Relaxed structures from a DFT study of an adlayer of atomic H on Mo(111)

They can include metastable forms and reference structures, such as a clean host or a free molecule. Learned potentials proposed many of the starting structures, and made any amorphous part.

A slab (H17Mo84), relaxed in rev-vdW-DF2 with the first 42 atoms held:
101
Lattice="11.7814 0 0 -5.8907 10.203 0 0 0 25" pbc="T T F"
Mo 9.257 0.486 6
Mo 1.683 1.943 6
Mo 5.891 3.401 6
Mo -1.683 4.859 6
Mo 2.525 6.316 6
Mo 6.732 7.774 6
Mo -0.841 9.231 6
Mo 6.732 0.972 6.909
Mo -0.841 2.429 6.909
Mo 3.366 3.887 6.909
Mo 7.574 5.344 6.909
Mo 0 6.802 6.909
Mo 4.208 8.26 6.909
Mo -3.366 9.717 6.909
Mo 0 0 7.818
Mo 4.208 1.458 7.818
Mo 8.415 2.915 7.818
Mo 0.842 4.373 7.818
Mo 5.049 5.83 7.818
Mo -2.525 7.288 7.818
Mo 1.683 8.745 7.818
Mo 9.257 0.486 8.727
Mo 1.683 1.943 8.727
Mo 5.891 3.401 8.727
Mo -1.683 4.859 8.727
Mo 2.525 6.316 8.727
Mo 6.732 7.774 8.727
Mo -0.841 9.231 8.727
Mo 6.732 0.972 9.636
Mo -0.841 2.429 9.636
Mo 3.366 3.887 9.636
Mo 7.574 5.344 9.636
Mo 0 6.802 9.636
Mo 4.208 8.26 9.636
Mo -3.366 9.717 9.636
Mo 0 0 10.545
Mo 4.208 1.458 10.545
Mo 8.415 2.915 10.545
Mo 0.842 4.373 10.545
Mo 5.049 5.83 10.545
Mo -2.525 7.288 10.545
Mo 1.683 8.745 10.545
Mo 9.251 0.488 11.465
Mo 1.688 1.95 11.478
Mo 5.895 3.402 11.47
Mo -1.685 4.855 11.478
Mo 2.525 6.311 11.459
Mo 6.733 7.767 11.472
Mo -0.84 9.229 11.474
Mo 4.206 8.242 12.33
Mo 6.727 0.973 12.368
Mo -0.831 2.435 12.371
Mo 3.376 3.881 12.365
Mo 7.579 5.335 12.386
Mo -0.002 6.793 12.362
Mo -3.363 9.718 12.38
Mo 11.77 0.009 13.303
Mo 4.225 1.461 13.329
Mo 8.4 2.915 13.346
Mo 0.844 4.376 13.328
Mo 5.038 5.813 13.329
Mo -2.53 7.273 13.331
Mo 1.674 8.729 13.318
Mo 9.248 0.47 14.135
Mo 2.508 6.297 14.122
Mo 1.67 1.955 14.211
Mo 5.882 3.408 14.181
Mo -1.715 4.857 14.204
Mo 6.699 7.77 14.195
Mo -0.815 9.222 14.208
Mo -3.385 9.711 15.05
Mo -0.849 2.423 15.102
Mo -0.012 6.784 15.131
Mo 4.202 8.275 15.063
Mo 6.748 0.913 15.16
Mo 3.37 3.856 15.164
Mo 7.549 5.37 15.216
Mo 4.246 1.481 15.832
Mo 8.461 2.827 15.833
Mo 5.04 5.861 15.811
Mo -2.497 7.314 15.84
Mo 1.708 8.756 15.796
Mo 5.826 10.164 15.785
H 6.763 3.778 15.924
Mo 0.917 4.444 15.876
H 3.281 6.876 15.937
H 2.331 1.107 16.04
H -1.024 4.148 15.959
H -4.273 8.327 16.019
H -1.799 9.304 16.015
H 0.748 2.51 16.099
H 1.095 6.231 16.524
H 9.95 1.825 16.577
H -3.023 5.619 16.598
H 7.462 0.188 16.736
H 5.901 1.666 16.66
H 4.195 3.162 16.697
H 2.568 4.577 16.715
H 4.67 8.966 16.74
H 6.623 5.831 16.795
H -0.951 6.913 16.769

A slab (H17Mo84), relaxed in rev-vdW-DF2 with the first 42 atoms held:
101
Lattice="11.7814 0 0 -5.8907 10.203 0 0 0 25" pbc="T T F"
Mo 9.257 0.486 6
Mo 1.683 1.943 6
Mo 5.891 3.401 6
Mo -1.683 4.859 6
Mo 2.525 6.316 6
Mo 6.732 7.774 6
Mo -0.841 9.231 6
Mo 6.732 0.972 6.909
Mo -0.841 2.429 6.909
Mo 3.366 3.887 6.909
Mo 7.574 5.344 6.909
Mo 0 6.802 6.909
Mo 4.208 8.26 6.909
Mo -3.366 9.717 6.909
Mo 0 0 7.818
Mo 4.208 1.458 7.818
Mo 8.415 2.915 7.818
Mo 0.842 4.373 7.818
Mo 5.049 5.83 7.818
Mo -2.525 7.288 7.818
Mo 1.683 8.745 7.818
Mo 9.257 0.486 8.727
Mo 1.683 1.943 8.727
Mo 5.891 3.401 8.727
Mo -1.683 4.859 8.727
Mo 2.525 6.316 8.727
Mo 6.732 7.774 8.727
Mo -0.841 9.231 8.727
Mo 6.732 0.972 9.636
Mo -0.841 2.429 9.636
Mo 3.366 3.887 9.636
Mo 7.574 5.344 9.636
Mo 0 6.802 9.636
Mo 4.208 8.26 9.636
Mo -3.366 9.717 9.636
Mo 0 0 10.545
Mo 4.208 1.458 10.545
Mo 8.415 2.915 10.545
Mo 0.842 4.373 10.545
Mo 5.049 5.83 10.545
Mo -2.525 7.288 10.545
Mo 1.683 8.745 10.545
Mo 9.257 0.488 11.468
Mo 1.686 1.944 11.467
Mo 5.891 3.4 11.466
Mo -1.683 4.858 11.462
Mo 2.529 6.315 11.476
Mo 6.73 7.77 11.482
Mo -0.839 9.226 11.471
Mo 6.737 0.961 12.368
Mo -0.841 2.433 12.354
Mo 3.363 3.882 12.358
Mo 7.575 5.344 12.36
Mo 0.007 6.793 12.362
Mo 4.21 8.254 12.386
Mo -3.366 9.711 12.381
Mo 4.221 1.469 13.325
Mo 8.405 2.924 13.325
Mo 0.832 4.382 13.325
Mo 5.045 5.809 13.335
Mo -2.525 7.277 13.32
Mo 1.687 8.744 13.331
Mo -5.888 10.201 13.32
Mo 5.882 3.387 14.112
Mo -1.688 4.874 14.142
Mo 9.257 0.519 14.176
Mo 1.69 1.968 14.189
Mo 2.516 6.296 14.203
Mo 6.726 7.771 14.227
Mo -0.818 9.227 14.179
Mo -0.823 2.423 15.083
Mo 3.335 3.867 15.15
Mo 7.56 5.326 15.137
Mo -0.007 6.812 15.138
Mo 4.22 8.254 15.105
Mo -3.351 9.726 15.061
Mo 6.733 0.978 15.169
Mo 11.734 0.062 15.826
Mo 4.192 1.436 15.796
Mo 8.358 2.948 15.813
Mo 0.852 4.35 15.802
Mo -2.506 7.225 15.849
Mo 1.659 8.751 15.822
H 8.376 0.373 15.939
H -1.647 3.898 15.942
Mo 5.074 5.678 15.879
H 1.743 0.969 16.026
H 3.381 6.77 15.987
H 5.732 7.48 15.974
H -4.132 8.311 16.04
H -1.807 9.078 15.997
H 6.746 2.218 16.559
H 4.558 3.976 16.56
H 6.557 4.811 16.64
H -1.042 6.306 16.614
H 4.42 9.311 16.649
H 0.417 10.058 16.599
H -3.26 5.769 16.713
H 0.897 7.296 16.715
H -0.713 1.577 16.761
H 2.371 3.863 16.782

A slab (H17Mo84), relaxed in rev-vdW-DF2 with the first 42 atoms held:
101
Lattice="11.7814 0 0 -5.8907 10.203 0 0 0 25" pbc="T T F"
Mo 9.257 0.486 6
Mo 1.683 1.943 6
Mo 5.891 3.401 6
Mo -1.683 4.859 6
Mo 2.525 6.316 6
Mo 6.732 7.774 6
Mo -0.841 9.231 6
Mo 6.732 0.972 6.909
Mo -0.841 2.429 6.909
Mo 3.366 3.887 6.909
Mo 7.574 5.344 6.909
Mo 0 6.802 6.909
Mo 4.208 8.26 6.909
Mo -3.366 9.717 6.909
Mo 0 0 7.818
Mo 4.208 1.458 7.818
Mo 8.415 2.915 7.818
Mo 0.842 4.373 7.818
Mo 5.049 5.83 7.818
Mo -2.525 7.288 7.818
Mo 1.683 8.745 7.818
Mo 9.257 0.486 8.727
Mo 1.683 1.943 8.727
Mo 5.891 3.401 8.727
Mo -1.683 4.859 8.727
Mo 2.525 6.316 8.727
Mo 6.732 7.774 8.727
Mo -0.841 9.231 8.727
Mo 6.732 0.972 9.636
Mo -0.841 2.429 9.636
Mo 3.366 3.887 9.636
Mo 7.574 5.344 9.636
Mo 0 6.802 9.636
Mo 4.208 8.26 9.636
Mo -3.366 9.717 9.636
Mo 0 0 10.545
Mo 4.208 1.458 10.545
Mo 8.415 2.915 10.545
Mo 0.842 4.373 10.545
Mo 5.049 5.83 10.545
Mo -2.525 7.288 10.545
Mo 1.683 8.745 10.545
Mo 9.254 0.48 11.473
Mo 1.687 1.951 11.468
Mo 5.895 3.404 11.473
Mo -1.684 4.856 11.486
Mo 2.525 6.315 11.462
Mo 6.733 7.771 11.467
Mo -0.844 9.225 11.467
Mo 4.206 8.253 12.349
Mo 6.725 0.958 12.36
Mo -0.837 2.432 12.375
Mo 3.379 3.883 12.356
Mo 7.583 5.339 12.382
Mo -0.011 6.793 12.362
Mo -3.369 9.716 12.367
Mo 4.214 1.444 13.322
Mo 8.42 2.918 13.335
Mo 0.851 4.381 13.325
Mo 5.023 5.836 13.338
Mo -2.535 7.271 13.329
Mo 1.672 8.729 13.335
Mo -5.884 10.2 13.313
Mo 2.518 6.315 14.089
Mo 9.249 0.438 14.172
Mo 1.699 1.955 14.168
Mo 5.868 3.393 14.201
Mo -1.703 4.843 14.242
Mo 6.696 7.793 14.182
Mo -0.871 9.209 14.161
Mo 6.747 0.961 15.094
Mo -0.821 2.411 15.089
Mo 3.375 3.878 15.14
Mo 7.508 5.33 15.134
Mo 0.006 6.783 15.135
Mo 4.186 8.278 15.142
Mo -3.36 9.708 15.157
Mo 4.157 1.489 15.792
Mo 8.426 2.753 15.843
Mo 5.048 5.863 15.81
Mo -2.502 7.334 15.848
Mo 1.671 8.657 15.833
Mo 5.85 10.198 15.783
Mo 0.951 4.468 15.879
H 0.86 2.469 15.977
H 6.76 3.748 15.951
H -0.945 4.093 15.988
H -2.622 5.385 16.038
H -4.31 8.247 15.962
H 0.002 9.708 15.958
H 2.418 0.724 16.535
H 2.686 4.887 16.549
H 3.118 7.556 16.479
H -2.286 9.06 16.548
H 9.965 1.821 16.567
H 1.002 6.207 16.618
H 6.752 5.974 16.711
H 7.459 1.403 16.777
H 3.888 3.073 16.767
H -0.925 7.128 16.766
H 4.922 8.883 16.767

A slab (H17Mo84), relaxed in rev-vdW-DF2 with the first 42 atoms held:
101
Lattice="11.7814 0 0 -5.8907 10.203 0 0 0 25" pbc="T T F"
Mo 9.257 0.486 6
Mo 1.683 1.943 6
Mo 5.891 3.401 6
Mo -1.683 4.859 6
Mo 2.525 6.316 6
Mo 6.732 7.774 6
Mo -0.841 9.231 6
Mo 6.732 0.972 6.909
Mo -0.841 2.429 6.909
Mo 3.366 3.887 6.909
Mo 7.574 5.344 6.909
Mo 0 6.802 6.909
Mo 4.208 8.26 6.909
Mo -3.366 9.717 6.909
Mo 0 0 7.818
Mo 4.208 1.458 7.818
Mo 8.415 2.915 7.818
Mo 0.842 4.373 7.818
Mo 5.049 5.83 7.818
Mo -2.525 7.288 7.818
Mo 1.683 8.745 7.818
Mo 9.257 0.486 8.727
Mo 1.683 1.943 8.727
Mo 5.891 3.401 8.727
Mo -1.683 4.859 8.727
Mo 2.525 6.316 8.727
Mo 6.732 7.774 8.727
Mo -0.841 9.231 8.727
Mo 6.732 0.972 9.636
Mo -0.841 2.429 9.636
Mo 3.366 3.887 9.636
Mo 7.574 5.344 9.636
Mo 0 6.802 9.636
Mo 4.208 8.26 9.636
Mo -3.366 9.717 9.636
Mo 0 0 10.545
Mo 4.208 1.458 10.545
Mo 8.415 2.915 10.545
Mo 0.842 4.373 10.545
Mo 5.049 5.83 10.545
Mo -2.525 7.288 10.545
Mo 1.683 8.745 10.545
Mo 9.251 0.481 11.472
Mo 1.688 1.95 11.473
Mo 5.893 3.4 11.471
Mo -1.676 4.859 11.469
Mo 2.529 6.316 11.465
Mo 6.727 7.764 11.473
Mo -0.846 9.229 11.467
Mo 4.208 8.248 12.349
Mo 6.721 0.965 12.374
Mo -0.832 2.439 12.366
Mo 3.372 3.888 12.364
Mo 7.574 5.336 12.372
Mo 0.008 6.8 12.354
Mo -3.379 9.715 12.377
Mo 0 0 13.318
Mo 4.226 1.457 13.325
Mo 8.414 2.928 13.327
Mo 0.85 4.382 13.331
Mo 5.035 5.811 13.341
Mo -2.538 7.277 13.314
Mo 1.667 8.736 13.339
Mo 2.508 6.316 14.129
Mo 9.242 0.472 14.156
Mo 1.689 1.953 14.184
Mo 5.906 3.402 14.183
Mo -1.688 4.88 14.173
Mo 6.708 7.739 14.213
Mo -0.843 9.231 14.158
Mo -0.837 2.405 15.094
Mo 4.197 8.278 15.08
Mo -3.378 9.72 15.088
Mo 6.796 0.949 15.199
Mo 3.366 3.862 15.164
Mo 7.548 5.36 15.161
Mo -0.03 6.798 15.153
Mo 4.149 1.478 15.826
Mo 8.456 2.877 15.787
Mo 5.034 5.805 15.831
Mo -2.516 7.258 15.814
Mo 1.635 8.731 15.82
Mo 5.804 10.166 15.827
H 5.846 2.428 15.947
Mo 0.903 4.462 15.868
H 3.276 6.882 15.933
H -1.797 9.111 15.935
H 0.866 2.495 15.965
H -1.073 4.082 15.982
H -4.622 8.6 16.004
H 2.567 0.683 16.553
H 10.589 1.351 16.595
H 2.583 4.72 16.644
H 1.005 6.203 16.6
H 0.387 10.021 16.571
H 7.785 1.376 16.732
H 6.501 4.964 16.668
H -3.143 5.682 16.651
H 3.783 3.011 16.81
H -0.962 6.976 16.794
H 4.625 8.99 16.767

A slab (H21Mo84), relaxed in rev-vdW-DF2 with the first 42 atoms held:
105
Lattice="11.7814 0 0 -5.8907 10.203 0 0 0 25" pbc="T T F"
Mo 9.257 0.486 6
Mo 1.683 1.943 6
Mo 5.891 3.401 6
Mo -1.683 4.859 6
Mo 2.525 6.316 6
Mo 6.732 7.774 6
Mo -0.841 9.231 6
Mo 6.732 0.972 6.909
Mo -0.841 2.429 6.909
Mo 3.366 3.887 6.909
Mo 7.574 5.344 6.909
Mo 0 6.802 6.909
Mo 4.208 8.26 6.909
Mo -3.366 9.717 6.909
Mo 0 0 7.818
Mo 4.208 1.458 7.818
Mo 8.415 2.915 7.818
Mo 0.842 4.373 7.818
Mo 5.049 5.83 7.818
Mo -2.525 7.288 7.818
Mo 1.683 8.745 7.818
Mo 9.257 0.486 8.727
Mo 1.683 1.943 8.727
Mo 5.891 3.401 8.727
Mo -1.683 4.859 8.727
Mo 2.525 6.316 8.727
Mo 6.732 7.774 8.727
Mo -0.841 9.231 8.727
Mo 6.732 0.972 9.636
Mo -0.841 2.429 9.636
Mo 3.366 3.887 9.636
Mo 7.574 5.344 9.636
Mo 0 6.802 9.636
Mo 4.208 8.26 9.636
Mo -3.366 9.717 9.636
Mo 0 0 10.545
Mo 4.208 1.458 10.545
Mo 8.415 2.915 10.545
Mo 0.842 4.373 10.545
Mo 5.049 5.83 10.545
Mo -2.525 7.288 10.545
Mo 1.683 8.745 10.545
Mo 9.256 0.485 11.476
Mo 1.684 1.948 11.486
Mo 5.894 3.408 11.462
Mo -1.675 4.859 11.459
Mo 2.53 6.309 11.477
Mo 6.725 7.777 11.468
Mo -0.842 9.231 11.463
Mo 6.742 0.969 12.363
Mo -0.833 2.431 12.382
Mo 3.372 3.886 12.377
Mo 7.576 5.348 12.358
Mo 0.013 6.798 12.36
Mo 4.203 8.257 12.395
Mo -3.374 9.729 12.359
Mo 4.202 1.466 13.32
Mo 8.421 2.914 13.321
Mo 0.845 4.372 13.335
Mo 5.034 5.833 13.333
Mo -2.533 7.269 13.316
Mo 1.691 8.724 13.337
Mo 5.877 10.202 13.322
Mo 5.89 3.403 14.146
Mo -1.7 4.87 14.139
Mo 6.705 7.76 14.143
Mo -0.864 9.23 14.139
Mo 9.239 0.45 14.175
Mo 1.681 1.948 14.207
Mo 2.529 6.302 14.152
Mo 6.718 0.974 15.085
Mo 7.591 5.333 15.147
Mo -3.344 9.698 15.095
Mo -0.895 2.413 15.177
Mo 3.367 3.858 15.205
Mo -0.031 6.795 15.161
Mo 4.176 8.275 15.292
Mo 11.71 0.009 15.82
Mo 4.282 1.52 15.841
Mo 8.466 2.972 15.835
Mo -2.477 7.371 15.81
Mo 1.632 8.713 15.826
H 6.242 4.192 15.912
Mo 0.862 4.423 15.861
H -0.932 5.279 15.894
H 3.29 5.656 15.882
Mo 5.176 5.896 15.856
H -4.724 8.662 15.903
H -0.07 9.741 15.937
H 8.378 0.944 15.987
H 2.313 1.11 16.013
H 0.804 2.525 15.988
H 1.099 6.222 16.527
H 6.003 1.798 16.602
H 8.51 4.676 16.634
H 6.881 6.292 16.587
H 10.806 1.316 16.711
H -1.634 3.206 16.688
H -0.819 7.477 16.723
H 3.013 7.862 16.702
H -2.608 9.075 16.692
H 4.409 9.425 16.742
H 4.152 3.153 16.759
H 2.346 3.983 16.825
H 4.978 7.456 16.79

A slab (H21Mo84), relaxed in rev-vdW-DF2 with the first 42 atoms held:
105
Lattice="11.7814 0 0 -5.8907 10.203 0 0 0 25" pbc="T T F"
Mo 9.257 0.486 6
Mo 1.683 1.943 6
Mo 5.891 3.401 6
Mo -1.683 4.859 6
Mo 2.525 6.316 6
Mo 6.732 7.774 6
Mo -0.841 9.231 6
Mo 6.732 0.972 6.909
Mo -0.841 2.429 6.909
Mo 3.366 3.887 6.909
Mo 7.574 5.344 6.909
Mo 0 6.802 6.909
Mo 4.208 8.26 6.909
Mo -3.366 9.717 6.909
Mo 0 0 7.818
Mo 4.208 1.458 7.818
Mo 8.415 2.915 7.818
Mo 0.842 4.373 7.818
Mo 5.049 5.83 7.818
Mo -2.525 7.288 7.818
Mo 1.683 8.745 7.818
Mo 9.257 0.486 8.727
Mo 1.683 1.943 8.727
Mo 5.891 3.401 8.727
Mo -1.683 4.859 8.727
Mo 2.525 6.316 8.727
Mo 6.732 7.774 8.727
Mo -0.841 9.231 8.727
Mo 6.732 0.972 9.636
Mo -0.841 2.429 9.636
Mo 3.366 3.887 9.636
Mo 7.574 5.344 9.636
Mo 0 6.802 9.636
Mo 4.208 8.26 9.636
Mo -3.366 9.717 9.636
Mo 0 0 10.545
Mo 4.208 1.458 10.545
Mo 8.415 2.915 10.545
Mo 0.842 4.373 10.545
Mo 5.049 5.83 10.545
Mo -2.525 7.288 10.545
Mo 1.683 8.745 10.545
Mo 9.264 0.499 11.47
Mo 1.683 1.947 11.48
Mo 5.892 3.396 11.476
Mo -1.682 4.863 11.472
Mo 2.529 6.303 11.471
Mo 6.723 7.767 11.469
Mo -0.851 9.233 11.464
Mo -0.001 6.801 12.348
Mo 6.737 0.976 12.355
Mo -0.831 2.441 12.376
Mo 3.366 3.871 12.404
Mo 7.573 5.339 12.388
Mo 4.206 8.253 12.352
Mo -3.379 9.715 12.37
Mo 4.197 1.474 13.331
Mo 8.426 2.934 13.332
Mo 0.841 4.361 13.342
Mo 5.044 5.797 13.332
Mo -2.548 7.285 13.319
Mo 1.685 8.745 13.294
Mo -5.877 10.198 13.324
Mo 9.259 0.484 14.148
Mo -1.693 4.87 14.148
Mo 2.508 6.305 14.136
Mo 6.724 7.755 14.14
Mo -0.833 9.223 14.132
Mo 1.675 1.938 14.197
Mo 5.891 3.406 14.168
Mo 6.752 0.961 15.079
Mo -0.01 6.836 15.076
Mo 4.181 8.251 15.078
Mo -0.867 2.412 15.193
Mo 7.576 5.348 15.226
Mo -3.338 9.703 15.171
Mo 3.365 3.865 15.323
Mo 4.262 1.377 15.809
Mo 0.867 4.515 15.845
Mo 1.669 8.754 15.772
Mo 5.771 10.177 15.829
H 0.878 2.646 15.926
Mo 8.481 2.968 15.868
H -1.319 5.786 15.937
Mo 5.049 5.769 15.854
Mo -2.618 7.326 15.867
H 5.764 7.679 15.925
H 1.582 0.882 15.951
H 8.408 0.974 16.006
H 6.48 2.611 15.954
H 3.365 6.812 15.995
H -0.864 8.261 15.984
H 5.785 0.399 16.569
H -1.592 3.366 16.607
H 0.927 6.286 16.602
H -3.824 8.607 16.584
H 4.208 9.353 16.593
H 3.195 2.638 16.703
H 4.528 4.211 16.721
H 8.501 4.604 16.684
H 6.452 4.909 16.658
H 7.74 6.522 16.691
H 3.425 0.019 16.761
H 10.973 1.393 16.794
H 2.451 4.554 16.809

A slab (H21Mo84), relaxed in rev-vdW-DF2 with the first 42 atoms held:
105
Lattice="11.7814 0 0 -5.8907 10.203 0 0 0 25" pbc="T T F"
Mo 9.257 0.486 6
Mo 1.683 1.943 6
Mo 5.891 3.401 6
Mo -1.683 4.859 6
Mo 2.525 6.316 6
Mo 6.732 7.774 6
Mo -0.841 9.231 6
Mo 6.732 0.972 6.909
Mo -0.841 2.429 6.909
Mo 3.366 3.887 6.909
Mo 7.574 5.344 6.909
Mo 0 6.802 6.909
Mo 4.208 8.26 6.909
Mo -3.366 9.717 6.909
Mo 0 0 7.818
Mo 4.208 1.458 7.818
Mo 8.415 2.915 7.818
Mo 0.842 4.373 7.818
Mo 5.049 5.83 7.818
Mo -2.525 7.288 7.818
Mo 1.683 8.745 7.818
Mo 9.257 0.486 8.727
Mo 1.683 1.943 8.727
Mo 5.891 3.401 8.727
Mo -1.683 4.859 8.727
Mo 2.525 6.316 8.727
Mo 6.732 7.774 8.727
Mo -0.841 9.231 8.727
Mo 6.732 0.972 9.636
Mo -0.841 2.429 9.636
Mo 3.366 3.887 9.636
Mo 7.574 5.344 9.636
Mo 0 6.802 9.636
Mo 4.208 8.26 9.636
Mo -3.366 9.717 9.636
Mo 0 0 10.545
Mo 4.208 1.458 10.545
Mo 8.415 2.915 10.545
Mo 0.842 4.373 10.545
Mo 5.049 5.83 10.545
Mo -2.525 7.288 10.545
Mo 1.683 8.745 10.545
Mo 9.258 0.49 11.471
Mo 1.687 1.929 11.471
Mo 5.882 3.394 11.469
Mo -1.693 4.86 11.464
Mo 2.532 6.328 11.47
Mo 6.732 7.777 11.48
Mo -0.841 9.226 11.475
Mo -0.843 2.427 12.348
Mo 6.731 0.966 12.388
Mo 3.364 3.88 12.352
Mo 7.56 5.341 12.37
Mo 0.005 6.805 12.355
Mo 4.218 8.271 12.376
Mo -3.367 9.701 12.403
Mo 4.202 1.424 13.332
Mo 8.391 2.911 13.319
Mo 0.842 4.371 13.294
Mo 5.062 5.825 13.324
Mo -2.535 7.303 13.331
Mo 1.693 8.763 13.332
Mo 5.889 10.19 13.342
Mo 9.246 0.496 14.148
Mo 1.666 1.931 14.136
Mo 5.881 3.381 14.14
Mo -1.676 4.849 14.131
Mo 2.526 6.313 14.147
Mo 6.724 7.768 14.197
Mo -0.841 9.235 14.167
Mo -0.851 2.462 15.076
Mo 3.338 3.877 15.078
Mo 0.019 6.789 15.078
Mo 6.733 0.974 15.226
Mo 7.6 5.328 15.171
Mo 4.179 8.241 15.192
Mo -3.367 9.694 15.321
Mo 0.026 0.142 15.845
Mo 0.827 4.379 15.771
Mo 4.927 5.803 15.829
Mo -2.471 7.205 15.809
Mo 4.205 1.395 15.854
H 9.62 1.411 15.937
Mo 8.321 2.952 15.868
H 4.921 3.305 15.925
H 6.63 6.71 15.95
H 5.924 8.475 15.922
Mo 1.747 8.796 15.868
H 2.522 2.441 15.996
H -1.706 3.886 15.984
H 1.675 6.802 16.005
H -0.254 8.439 15.953
H 0.086 1.913 16.602
H 7.115 4.231 16.584
H 3.363 4.979 16.591
H -0.949 6.223 16.566
H 3.454 9.193 16.607
H 7.659 0.229 16.685
H 5.608 0.53 16.656
H 6.896 2.149 16.691
H -3.538 8.467 16.701
H -2.204 10.039 16.72
H 1.61 0.181 16.808
H -3.311 5.85 16.761
H 4.242 7.223 16.794

A slab (H28Mo84), relaxed in rev-vdW-DF2 with the first 42 atoms held:
112
Lattice="11.7814 0 0 -5.8907 10.203 0 0 0 25" pbc="T T F"
Mo 9.257 0.486 6
Mo 1.683 1.943 6
Mo 5.891 3.401 6
Mo -1.683 4.859 6
Mo 2.525 6.316 6
Mo 6.732 7.774 6
Mo -0.841 9.231 6
Mo 6.732 0.972 6.909
Mo -0.841 2.429 6.909
Mo 3.366 3.887 6.909
Mo 7.574 5.344 6.909
Mo 0 6.802 6.909
Mo 4.208 8.26 6.909
Mo -3.366 9.717 6.909
Mo 0 0 7.818
Mo 4.208 1.458 7.818
Mo 8.415 2.915 7.818
Mo 0.842 4.373 7.818
Mo 5.049 5.83 7.818
Mo -2.525 7.288 7.818
Mo 1.683 8.745 7.818
Mo 9.257 0.486 8.727
Mo 1.683 1.943 8.727
Mo 5.891 3.401 8.727
Mo -1.683 4.859 8.727
Mo 2.525 6.316 8.727
Mo 6.732 7.774 8.727
Mo -0.841 9.231 8.727
Mo 6.732 0.972 9.636
Mo -0.841 2.429 9.636
Mo 3.366 3.887 9.636
Mo 7.574 5.344 9.636
Mo 0 6.802 9.636
Mo 4.208 8.26 9.636
Mo -3.366 9.717 9.636
Mo 0 0 10.545
Mo 4.208 1.458 10.545
Mo 8.415 2.915 10.545
Mo 0.842 4.373 10.545
Mo 5.049 5.83 10.545
Mo -2.525 7.288 10.545
Mo 1.683 8.745 10.545
Mo 9.25 0.476 11.481
Mo 1.679 1.943 11.457
Mo 5.896 3.402 11.477
Mo -1.683 4.862 11.482
Mo 2.518 6.324 11.479
Mo 6.735 7.773 11.471
Mo -0.84 9.228 11.463
Mo -3.368 9.712 12.346
Mo 6.719 0.975 12.381
Mo -0.856 2.421 12.355
Mo 3.374 3.895 12.354
Mo 7.575 5.339 12.379
Mo -0.006 6.805 12.37
Mo 4.204 8.259 12.378
Mo 0.001 0.007 13.311
Mo 4.201 1.467 13.272
Mo 8.412 2.917 13.306
Mo 0.841 4.361 13.276
Mo 5.034 5.819 13.278
Mo -2.511 7.297 13.319
Mo 1.677 8.751 13.327
Mo 1.674 1.937 14.066
Mo 6.721 7.8 14.125
Mo -0.871 9.281 14.132
Mo 9.254 0.489 14.167
Mo 5.89 3.395 14.157
Mo -1.654 4.842 14.165
Mo 2.522 6.3 14.174
Mo 7.563 5.378 15.102
Mo 0.021 6.797 15.134
Mo 4.238 8.269 15.134
Mo -3.407 9.736 15.149
Mo 6.713 0.988 15.168
Mo -0.833 2.395 15.153
Mo 3.339 3.845 15.182
Mo -2.576 7.303 15.834
Mo 1.524 8.784 15.847
Mo 0.06 0.062 15.881
Mo 4.079 1.497 15.921
Mo 8.48 2.809 15.907
H -1.682 3.908 15.944
H 6.273 4.308 15.94
H -1.393 5.835 15.897
Mo 5.057 5.814 15.929
H 6.596 6.885 15.875
H 2.745 7.319 15.865
H -1.743 9.145 15.873
H 3.284 9.706 15.944
H 5.735 2.388 15.982
Mo 0.905 4.223 16.005
H 2.481 5.338 15.96
H 2.386 0.726 16.565
H 9.896 1.801 16.622
H 0.366 2.479 16.59
H 2.341 3.127 16.591
H -3.738 8.578 16.61
H 0.369 10.06 16.585
H 0.513 5.813 16.727
H -3.422 5.928 16.74
H 0.131 7.835 16.68
H 7.657 1.427 16.76
H 4.276 4.34 16.75
H 4.559 7.388 16.782
H 5.431 9.009 17.406
H 8.13 4.028 17.456
H 5.801 5.739 17.499
H 4.525 1.706 17.606
H 0.956 4.426 17.727
H 8.259 3.308 17.815
H 5.878 9.567 17.791
